Relaxed surfaces of LaPd2Al3 (P6/mmm)

Miller indices refer to the conventional cell with roughly a = 5.5 Å, c = 4.2 Å. A slab's termination, or an adsorbate's site, needn't be the most stable one. Unless it was free, the lattice is the bulk crystal's, which may come from another functional.

A (0001) slab (6 Al, 2 La and 4 Pd atoms), relaxed in RPBE with the first 6 atoms held:
12
Lattice="5.5722 0 0 -2.7861 4.8256 0 0 0 22.0945" pbc="T T F"
Al 2.786 0 6.583
Al -1.393 2.413 6.583
Al 1.393 2.413 6.583
La 0 0 8.722
Pd 2.786 1.609 8.722
Pd 0 3.217 8.722
Al 2.786 0 10.864
Al -1.393 2.413 10.864
Al 1.393 2.413 10.864
Pd 2.786 1.609 12.867
Pd 0 3.217 12.867
La 0 0 12.984

A (0001) slab (6 Al, 2 La and 4 Pd atoms), relaxed in RPBE with the first 6 atoms held:
12
Lattice="5.5722 0 0 -2.7861 4.8256 0 0 0 22.0945" pbc="T T F"
La 0 0 6.605
Pd 2.786 1.609 6.718
Pd 0 3.217 6.718
Al 2.786 0 8.722
Al -1.393 2.413 8.722
Al 1.393 2.413 8.722
Pd 2.786 1.609 10.816
Pd 0 3.217 10.816
La 0 0 11.036
Al 2.786 0 12.986
Al -1.393 2.413 12.986
Al 1.393 2.413 12.986

A (0001) slab with H added as an adsorbate (6 Al, 1 H, 2 La and 4 Pd atoms), relaxed in RPBE with the first 6 atoms held:
13
Lattice="5.5722 0 0 -2.7861 4.8256 0 0 0 22.0945" pbc="T T F"
Al 2.786 0 6.583
Al -1.393 2.413 6.583
Al 1.393 2.413 6.583
La 0 0 8.722
Pd 2.786 1.609 8.722
Pd 0 3.217 8.722
Al -1.392 2.411 10.811
Al 1.394 2.41 10.913
Al 0.002 4.823 10.913
Pd 2.875 1.654 12.926
Pd -0.084 3.163 12.926
La -2.783 4.821 12.975
H -1.386 2.401 14.03

A (0001) slab with H added as an adsorbate (6 Al, 1 H, 2 La and 4 Pd atoms), relaxed in RPBE with the first 6 atoms held:
13
Lattice="5.5722 0 0 -2.7861 4.8256 0 0 0 22.0945" pbc="T T F"
Al 2.786 0 6.583
Al -1.393 2.413 6.583
Al 1.393 2.413 6.583
La 0 0 8.722
Pd 2.786 1.609 8.722
Pd 0 3.217 8.722
Al 2.799 0.002 10.862
Al -1.357 2.434 10.908
Al 1.401 2.423 10.862
Pd 2.8 1.616 12.864
La 0.021 0.012 13.025
Pd 0.103 3.276 12.961
H 0.911 3.743 14.402

A (0001) slab with H added as an adsorbate (6 Al, 1 H, 2 La and 4 Pd atoms), relaxed in RPBE with the first 6 atoms held:
13
Lattice="5.5722 0 0 -2.7861 4.8256 0 0 0 22.0945" pbc="T T F"
Al 2.786 0 6.583
Al -1.393 2.413 6.583
Al 1.393 2.413 6.583
La 0 0 8.722
Pd 2.786 1.609 8.722
Pd 0 3.217 8.722
Al -1.376 2.423 10.885
Al 1.376 2.423 10.885
Al 0 4.806 10.885
Pd 2.786 1.609 12.856
Pd 0 3.217 12.991
La 0 0 13.07
H 0 3.217 14.661
